Relaxed structures: P-3m1 NiTe2(0001) on P4/mbm Hf3Ge2(110)

6 cells of NiTe2(0001) on 2 of Hf3Ge2(110), with [11-20] along [001]; the film is strained by +0.2% and −4.3% in the plane and +3.4% along its normal. The learned potential PET-MAD placed the film on the substrate, for up to three pairs of terminations. DFT then relaxed up to 6 Å on each side of the interface, with the rest of the substrate held and the rest of the film rigid, and the same atoms of each slab alone.

The interface (24 Ge, 36 Hf, 18 Ni and 36 Te atoms), relaxed in r2SCAN+rVV10:
114
Lattice="3.6841 0 0 0 20.0488 0 0 0 43.2" pbc="T T F"
Ge 3.679 6.229 6.939
Ge 3.68 8.806 6.939
Ge 3.679 16.253 6.939
Ge 3.68 18.83 6.939
Hf 1.837 0.672 7.197
Hf 1.838 4.337 7.195
Hf 1.837 10.697 7.197
Hf 1.838 14.362 7.195
Ge 3.681 2.505 8.124
Ge 3.681 12.529 8.124
Hf 1.839 7.516 8.576
Hf 1.839 17.54 8.576
Hf 3.682 0.011 9.512
Hf 3.68 5.001 9.512
Hf 3.682 10.035 9.512
Hf 3.68 15.025 9.512
Hf 1.84 2.508 10.254
Hf 1.84 12.533 10.254
Ge 0 7.518 10.656
Ge 0 17.542 10.656
Ge 0 1.198 11.995
Ge 0 3.815 11.995
Hf 1.842 5.814 11.995
Hf 1.842 9.222 11.995
Ge 0 11.222 11.995
Ge 0 13.839 11.995
Hf 1.842 15.839 11.995
Hf 1.842 19.247 11.995
Ge 0 7.518 13.304
Ge 0 17.543 13.304
Hf 1.842 2.506 13.699
Hf 1.842 12.53 13.699
Hf 0 0 14.501
Hf 0 5.012 14.501
Hf 0 10.024 14.501
Hf 0 15.037 14.501
Hf 1.842 7.518 15.304
Hf 1.842 17.543 15.304
Ge 0.014 2.5 15.715
Ge 3.671 12.525 15.715
Ge 0.016 6.194 16.988
Ge 3.666 8.855 17.01
Ge 3.669 16.218 16.989
Ge 0.019 18.879 17.011
Hf 1.875 0.809 17.073
Hf 1.874 4.197 17.05
Hf 1.81 10.833 17.073
Hf 1.811 14.221 17.051
Ge 0.072 2.484 18.374
Ge 3.614 12.509 18.375
Hf 1.839 7.51 18.615
Hf 1.846 17.535 18.615
Hf 0.045 5.032 19.528
Hf 3.64 15.056 19.529
Hf 0.083 0 19.646
Hf 3.604 10.025 19.646
Hf 1.959 2.584 20.348
Hf 1.728 12.608 20.349
Ge 0.06 7.503 20.595
Ge 3.625 17.528 20.596
Te 1.992 0.326 21.964
Te 1.697 10.35 21.964
Te 0.239 3.884 22.187
Te 3.45 13.908 22.188
Te 2.514 6.984 22.895
Te 1.182 17.008 22.892
Ni 2.275 2.456 23.562
Ni 1.418 12.481 23.561
Ni 2.594 9.125 24.131
Ni 1.1 19.148 24.13
Ni 0.578 5.732 24.167
Ni 3.117 15.756 24.167
Te 0.503 1.355 24.974
Te 3.191 11.38 24.974
Te 2.377 4.417 25.276
Te 1.318 14.441 25.275
Te 0.722 8.017 25.418
Te 2.973 18.04 25.416
Te 0.926 3.284 28.088
Te 2.768 6.626 28.088
Te 0.926 9.967 28.088
Te 2.768 13.309 28.088
Te 0.926 16.65 28.088
Te 2.768 19.991 28.088
Ni 2.768 2.144 29.438
Ni 0.926 5.486 29.438
Ni 2.768 8.827 29.438
Ni 0.926 12.169 29.438
Ni 2.768 15.51 29.438
Ni 0.926 18.852 29.438
Te 0.927 1.003 30.785
Te 2.769 4.344 30.785
Te 0.927 7.686 30.785
Te 2.769 11.027 30.785
Te 0.927 14.368 30.785
Te 2.769 17.71 30.785
Te 0.919 3.135 33.573
Te 2.761 6.476 33.573
Te 0.919 9.818 33.573
Te 2.761 13.159 33.573
Te 0.919 16.501 33.573
Te 2.761 19.842 33.573
Ni 2.763 1.983 34.903
Ni 0.921 5.325 34.903
Ni 2.763 8.666 34.903
Ni 0.921 12.008 34.903
Ni 2.763 15.349 34.903
Ni 0.921 18.691 34.903
Te 0.922 0.833 36.281
Te 2.764 4.175 36.281
Te 0.922 7.516 36.281
Te 2.764 10.858 36.281
Te 0.922 14.199 36.281
Te 2.764 17.541 36.281

The slab of P4/mbm Hf3Ge2(110) alone (24 Ge and 36 Hf atoms), relaxed in r2SCAN+rVV10:
60
Lattice="3.6841 0 0 0 20.0488 0 0 0 26.88" pbc="T T F"
Ge 3.679 6.229 6.566
Ge 3.68 8.806 6.566
Ge 3.679 16.253 6.566
Ge 3.68 18.83 6.566
Hf 1.837 0.672 6.824
Hf 1.838 4.337 6.822
Hf 1.837 10.697 6.824
Hf 1.838 14.362 6.822
Ge 3.681 2.505 7.751
Ge 3.681 12.529 7.751
Hf 1.839 7.516 8.203
Hf 1.839 17.54 8.203
Hf 3.682 0.011 9.139
Hf 3.68 5.001 9.14
Hf 3.682 10.035 9.139
Hf 3.68 15.025 9.14
Hf 1.84 2.508 9.881
Hf 1.84 12.533 9.881
Ge 0 7.518 10.284
Ge 0 17.542 10.284
Ge 0 1.198 11.622
Ge 0 3.815 11.622
Hf 1.842 5.814 11.622
Hf 1.842 9.222 11.622
Ge 0 11.222 11.622
Ge 0 13.839 11.622
Hf 1.842 15.839 11.622
Hf 1.842 19.247 11.622
Ge 0 7.518 12.931
Ge 0 17.543 12.931
Hf 1.842 2.506 13.326
Hf 1.842 12.53 13.326
Hf 0 0 14.129
Hf 0 5.012 14.129
Hf 0 10.024 14.129
Hf 0 15.037 14.129
Hf 1.842 7.518 14.931
Hf 1.842 17.543 14.931
Ge 0 2.506 15.333
Ge 0 12.53 15.333
Ge 0 6.192 16.642
Ge 0 8.845 16.642
Ge 0 16.216 16.642
Ge 0 18.869 16.642
Hf 1.842 0.799 16.663
Hf 1.842 4.213 16.664
Hf 1.842 10.824 16.663
Hf 1.842 14.237 16.664
Ge 0 2.506 17.957
Ge 0 12.53 17.957
Hf 1.842 7.519 18.311
Hf 1.842 17.543 18.311
Hf 0 0.009 19.189
Hf 0 5.003 19.189
Hf 0 10.034 19.189
Hf 0 15.027 19.189
Hf 1.842 2.506 19.889
Hf 1.842 12.53 19.889
Ge 0.001 7.518 20.334
Ge 0.001 17.543 20.334

The strained slab of P-3m1 NiTe2(0001) alone (18 Ni and 36 Te atoms), relaxed in r2SCAN+rVV10:
54
Lattice="3.6841 0 0 0 20.0488 0 0 0 26.88" pbc="T T F"
Te 2.777 0.198 6.669
Te 0.935 3.54 6.669
Te 2.777 6.881 6.669
Te 0.935 10.223 6.669
Te 2.777 13.564 6.669
Te 0.935 16.905 6.669
Ni 2.777 2.392 8.017
Ni 0.935 5.734 8.017
Ni 2.777 9.075 8.017
Ni 0.935 12.416 8.017
Ni 2.777 15.758 8.017
Ni 0.935 19.099 8.017
Te 0.935 1.245 9.332
Te 2.777 4.587 9.332
Te 0.935 7.928 9.332
Te 2.777 11.27 9.332
Te 0.935 14.611 9.332
Te 2.777 17.952 9.332
Te 0.935 3.338 12.093
Te 2.777 6.68 12.093
Te 0.935 10.021 12.093
Te 2.777 13.363 12.093
Te 0.935 16.704 12.093
Te 2.777 20.046 12.093
Ni 2.777 2.198 13.442
Ni 0.934 5.54 13.442
Ni 2.777 8.881 13.442
Ni 0.934 12.223 13.442
Ni 2.777 15.564 13.442
Ni 0.934 18.906 13.442
Te 0.936 1.057 14.789
Te 2.778 4.398 14.789
Te 0.936 7.74 14.789
Te 2.778 11.081 14.789
Te 0.936 14.423 14.789
Te 2.778 17.764 14.789
Te 0.928 3.189 17.577
Te 2.77 6.53 17.577
Te 0.928 9.872 17.577
Te 2.77 13.213 17.577
Te 0.928 16.555 17.577
Te 2.77 19.896 17.577
Ni 2.772 2.037 18.907
Ni 0.93 5.379 18.907
Ni 2.772 8.72 18.907
Ni 0.93 12.062 18.907
Ni 2.772 15.403 18.907
Ni 0.93 18.745 18.907
Te 0.93 0.887 20.286
Te 2.773 4.229 20.286
Te 0.93 7.57 20.286
Te 2.773 10.912 20.286
Te 0.93 14.253 20.286
Te 2.773 17.595 20.286

The interface (24 Ge, 36 Hf, 18 Ni and 36 Te atoms), relaxed in r2SCAN+rVV10:
114
Lattice="3.6841 0 0 0 20.0488 0 0 0 43.2" pbc="T T F"
Ge 3.681 7.519 6.647
Ge 3.681 17.543 6.647
Hf 1.838 2.506 7.142
Hf 1.838 12.531 7.142
Hf 0.002 5.011 7.752
Hf 3.68 10.022 7.751
Hf 0.002 15.035 7.752
Hf 3.68 20.047 7.751
Hf 1.841 7.52 8.689
Hf 1.841 17.544 8.689
Ge 3.683 2.506 9.047
Ge 3.683 12.53 9.047
Hf 1.842 0.803 10.331
Hf 1.841 4.212 10.333
Ge 3.683 6.189 10.337
Ge 0.001 8.848 10.336
Hf 1.842 10.827 10.331
Hf 1.841 14.237 10.333
Ge 3.683 16.214 10.337
Ge 0.001 18.872 10.336
Ge 0 2.506 11.64
Ge 0 12.53 11.64
Hf 1.842 7.518 12.036
Hf 1.842 17.543 12.036
Hf 0 0 12.838
Hf 0 5.012 12.838
Hf 0 10.024 12.838
Hf 0 15.037 12.838
Hf 1.842 2.506 13.64
Hf 1.842 12.53 13.64
Ge 0 7.518 14.036
Ge 0 17.543 14.036
Ge 0 1.198 15.344
Ge 0 3.815 15.344
Hf 1.842 5.814 15.344
Hf 1.842 9.222 15.344
Ge 0 11.222 15.344
Ge 0 13.839 15.344
Hf 1.842 15.839 15.344
Hf 1.842 19.247 15.344
Ge 0 7.511 16.616
Ge 0 17.539 16.657
Hf 1.842 2.516 17.099
Hf 1.842 12.519 17.063
Hf 0 0.003 17.842
Hf 0 10.038 17.839
Hf 0 15.012 17.832
Hf 0 4.996 17.86
Hf 1.842 7.539 18.592
Hf 1.842 17.496 18.688
Ge 0 12.507 19.087
Ge 0.001 2.53 19.212
Hf 1.842 0.724 20.227
Ge 0 6.301 20.176
Ge 0 8.813 20.248
Ge 0 16.201 20.295
Ge 0 18.779 20.317
Hf 1.843 14.235 20.388
Hf 1.843 4.227 20.526
Hf 1.842 10.814 20.456
Te 0 12.478 22.126
Te 1.848 2.016 22.735
Te 0.005 5.353 22.703
Te 1.847 8.879 22.805
Te 1.847 15.445 23.1
Te 0.007 18.817 23.109
Ni 0.006 7.692 24.148
Ni 1.848 4.252 24.238
Ni 1.851 10.926 24.231
Ni 0.006 1.031 24.304
Ni 0.005 14.368 24.448
Ni 1.849 17.663 24.435
Te 1.848 6.508 25.506
Te 0.009 9.87 25.476
Te 1.847 13.083 25.545
Te 0.007 3.213 25.619
Te 1.848 19.932 25.671
Te 0.007 16.563 25.81
Te 1.849 1.933 28.332
Te 0.007 5.274 28.332
Te 1.849 8.616 28.332
Te 0.007 11.957 28.332
Te 1.849 15.299 28.332
Te 0.007 18.64 28.332
Ni 0.006 0.793 29.682
Ni 1.849 4.135 29.682
Ni 0.006 7.476 29.682
Ni 1.849 10.817 29.682
Ni 0.006 14.159 29.682
Ni 1.849 17.5 29.682
Te 0.008 2.993 31.029
Te 1.85 6.334 31.029
Te 0.008 9.676 31.029
Te 1.85 13.017 31.029
Te 0.008 16.359 31.029
Te 1.85 19.7 31.029
Te 1.842 1.784 33.817
Te 3.684 5.125 33.817
Te 1.842 8.467 33.817
Te 3.684 11.808 33.817
Te 1.842 15.149 33.817
Te 3.684 18.491 33.817
Ni 0.002 0.632 35.147
Ni 1.844 3.973 35.147
Ni 0.002 7.315 35.147
Ni 1.844 10.656 35.147
Ni 0.002 13.998 35.147
Ni 1.844 17.339 35.147
Te 0.002 2.824 36.525
Te 1.845 6.165 36.525
Te 0.002 9.507 36.525
Te 1.845 12.848 36.525
Te 0.002 16.189 36.525
Te 1.845 19.531 36.525

The slab of P4/mbm Hf3Ge2(110) alone (24 Ge and 36 Hf atoms), relaxed in r2SCAN+rVV10:
60
Lattice="3.6841 0 0 0 20.0488 0 0 0 26.88" pbc="T T F"
Ge 3.681 7.519 6.567
Ge 3.681 17.543 6.567
Hf 1.838 2.506 7.062
Hf 1.838 12.531 7.062
Hf 0.002 5.011 7.672
Hf 3.68 10.022 7.671
Hf 0.002 15.035 7.672
Hf 3.68 20.047 7.671
Hf 1.841 7.52 8.608
Hf 1.841 17.544 8.608
Ge 3.683 2.506 8.967
Ge 3.683 12.53 8.967
Hf 1.842 0.803 10.251
Hf 1.841 4.212 10.253
Ge 3.683 6.189 10.256
Ge 0.001 8.848 10.256
Hf 1.842 10.827 10.251
Hf 1.841 14.237 10.253
Ge 3.683 16.214 10.256
Ge 0.001 18.872 10.256
Ge 0 2.506 11.559
Ge 0 12.53 11.559
Hf 1.842 7.518 11.956
Hf 1.842 17.543 11.956
Hf 0 0 12.758
Hf 0 5.012 12.758
Hf 0 10.024 12.758
Hf 0 15.037 12.758
Hf 1.842 2.506 13.56
Hf 1.842 12.53 13.56
Ge 0 7.518 13.955
Ge 0 17.543 13.955
Ge 0 1.198 15.264
Ge 0 3.815 15.264
Hf 1.842 5.814 15.264
Hf 1.842 9.222 15.264
Ge 0 11.222 15.264
Ge 0 13.839 15.264
Hf 1.842 15.839 15.264
Hf 1.842 19.247 15.264
Ge 0 7.518 16.613
Ge 0 17.543 16.613
Hf 1.842 2.506 17.005
Hf 1.842 12.531 17.005
Hf 0 5.02 17.748
Hf 0 10.017 17.748
Hf 0 15.044 17.748
Hf 0 20.041 17.748
Hf 1.842 7.519 18.703
Hf 1.842 17.543 18.703
Ge 0 2.506 19.14
Ge 0 12.531 19.139
Hf 1.842 0.675 20.09
Hf 1.842 4.337 20.089
Hf 1.842 10.7 20.089
Hf 1.842 14.362 20.089
Ge 0 6.218 20.365
Ge 0 8.819 20.366
Ge 0 16.243 20.366
Ge 0 18.843 20.366

The interface (24 Ge, 36 Hf, 18 Ni and 36 Te atoms), relaxed in r2SCAN+rVV10:
114
Lattice="3.6841 0 0 0 20.0488 0 0 0 44.8" pbc="T T F"
Ge 3.68 6.208 7.071
Ge 3.68 16.233 7.071
Hf 1.837 4.265 7.24
Hf 1.837 14.29 7.24
Ge 3.68 2.518 8.218
Ge 3.68 12.543 8.218
Hf 1.838 7.418 8.666
Hf 1.838 17.442 8.666
Hf 3.681 0.011 9.379
Hf 3.681 10.035 9.379
Hf 3.68 5.006 9.57
Hf 3.68 15.031 9.57
Hf 1.84 2.497 10.267
Hf 1.84 12.521 10.267
Ge 3.682 7.544 10.654
Ge 3.682 17.569 10.654
Ge 3.683 1.187 11.96
Ge 0.001 3.802 12.001
Hf 1.842 5.837 12.01
Hf 1.841 9.232 11.956
Ge 3.683 11.211 11.96
Ge 0.001 13.827 12.001
Hf 1.842 15.861 12.01
Hf 1.841 19.256 11.956
Ge 0 7.518 13.284
Ge 0 17.543 13.284
Hf 1.842 2.506 13.68
Hf 1.842 12.53 13.68
Hf 0 0 14.482
Hf 0 5.012 14.482
Hf 0 10.024 14.482
Hf 0 15.037 14.482
Hf 1.842 7.518 15.284
Hf 1.842 17.543 15.284
Ge 0 2.506 15.679
Ge 0 12.53 15.679
Hf 1.842 4.195 17.018
Ge 0 6.212 16.963
Ge 0 8.845 17.004
Hf 1.842 10.83 17.038
Hf 1.842 14.229 17.001
Ge 0 16.246 16.967
Ge 0 18.845 17.012
Hf 1.842 0.792 17.061
Ge 0 2.51 18.334
Ge 0 12.537 18.317
Hf 1.842 7.52 18.676
Hf 1.842 17.522 18.724
Hf 0 15.075 19.445
Hf 0 5.051 19.459
Hf 0 0.011 19.57
Hf 0 10.04 19.567
Hf 1.842 2.57 20.343
Hf 1.842 12.49 20.345
Ge 0 7.571 20.642
Ge 0 17.553 20.765
Ge 0 13.74 21.742
Ge 0 3.95 21.901
Hf 1.842 5.95 21.895
Hf 1.842 15.875 21.992
Te 0 1.084 22.182
Te 1.842 11.187 23.575
Te 0 7.478 23.764
Te 1.842 18.09 23.935
Te 0 14.722 24.157
Te 1.843 4.37 24.415
Ni 1.843 9.007 25.1
Ni 0 12.268 25.097
Ni 0 18.859 25.446
Ni 1.842 15.895 25.459
Ni 0.001 5.646 25.715
Ni 1.843 2.393 25.899
Te 0 10.121 26.416
Te 1.842 0.072 26.609
Te 1.842 13.244 26.614
Te 1.843 7.006 26.772
Te 0 16.788 26.899
Te 0.001 3.481 27.118
Te 0.002 1.416 29.577
Te 1.844 4.757 29.577
Te 0.002 8.099 29.577
Te 1.844 11.44 29.577
Te 0.002 14.782 29.577
Te 1.844 18.123 29.577
Ni 1.843 2.556 30.927
Ni 0.001 5.897 30.927
Ni 1.843 9.239 30.927
Ni 0.001 12.58 30.927
Ni 1.843 15.921 30.927
Ni 0.001 19.263 30.927
Te 1.845 0.356 32.273
Te 0.003 3.697 32.273
Te 1.845 7.039 32.273
Te 0.003 10.38 32.273
Te 1.845 13.722 32.273
Te 0.003 17.063 32.273
Te 3.679 1.565 35.062
Te 1.837 4.907 35.062
Te 3.679 8.248 35.062
Te 1.837 11.589 35.062
Te 3.679 14.931 35.062
Te 1.837 18.272 35.062
Ni 1.839 2.717 36.392
Ni 3.681 6.058 36.392
Ni 1.839 9.4 36.392
Ni 3.681 12.741 36.392
Ni 1.839 16.083 36.392
Ni 3.681 19.424 36.392
Te 1.839 0.525 37.77
Te 3.681 3.867 37.77
Te 1.839 7.208 37.77
Te 3.681 10.55 37.77
Te 1.839 13.891 37.77
Te 3.681 17.233 37.77

The slab of P4/mbm Hf3Ge2(110) alone (24 Ge and 36 Hf atoms), relaxed in r2SCAN+rVV10:
60
Lattice="3.6841 0 0 0 20.0488 0 0 0 28" pbc="T T F"
Ge 3.68 6.208 6.591
Ge 3.68 16.233 6.591
Hf 1.837 4.265 6.759
Hf 1.837 14.29 6.759
Ge 3.68 2.518 7.737
Ge 3.68 12.543 7.737
Hf 1.838 7.418 8.186
Hf 1.838 17.442 8.186
Hf 3.681 0.011 8.898
Hf 3.681 10.035 8.898
Hf 3.68 5.006 9.089
Hf 3.68 15.031 9.089
Hf 1.84 2.497 9.786
Hf 1.84 12.521 9.786
Ge 3.682 7.544 10.173
Ge 3.682 17.569 10.173
Ge 3.683 1.187 11.479
Ge 0.001 3.802 11.52
Hf 1.842 5.837 11.529
Hf 1.841 9.232 11.475
Ge 3.683 11.211 11.479
Ge 0.001 13.827 11.52
Hf 1.842 15.861 11.529
Hf 1.841 19.256 11.475
Ge 0 7.518 12.803
Ge 0 17.543 12.803
Hf 1.842 2.506 13.199
Hf 1.842 12.53 13.199
Hf 0 0 14.001
Hf 0 5.012 14.001
Hf 0 10.024 14.001
Hf 0 15.037 14.001
Hf 1.842 7.518 14.803
Hf 1.842 17.543 14.803
Ge 0 2.506 15.198
Ge 0 12.53 15.198
Hf 1.842 0.795 16.546
Hf 1.842 4.195 16.511
Ge 0 6.216 16.49
Ge 0 8.834 16.538
Hf 1.842 10.82 16.546
Hf 1.842 14.219 16.511
Ge 0 16.241 16.49
Ge 0 18.859 16.538
Ge 0 2.479 17.848
Ge 0 12.504 17.848
Hf 1.842 7.518 18.239
Hf 1.842 17.542 18.239
Hf 0 5.006 18.951
Hf 0 15.031 18.951
Hf 0 0.005 19.113
Hf 0 10.03 19.113
Hf 1.842 2.622 19.872
Hf 1.842 12.646 19.872
Ge 0 7.498 20.283
Ge 0 17.522 20.283
Hf 1.842 5.747 21.31
Hf 1.842 15.772 21.31
Ge 0 3.818 21.514
Ge 0 13.843 21.514
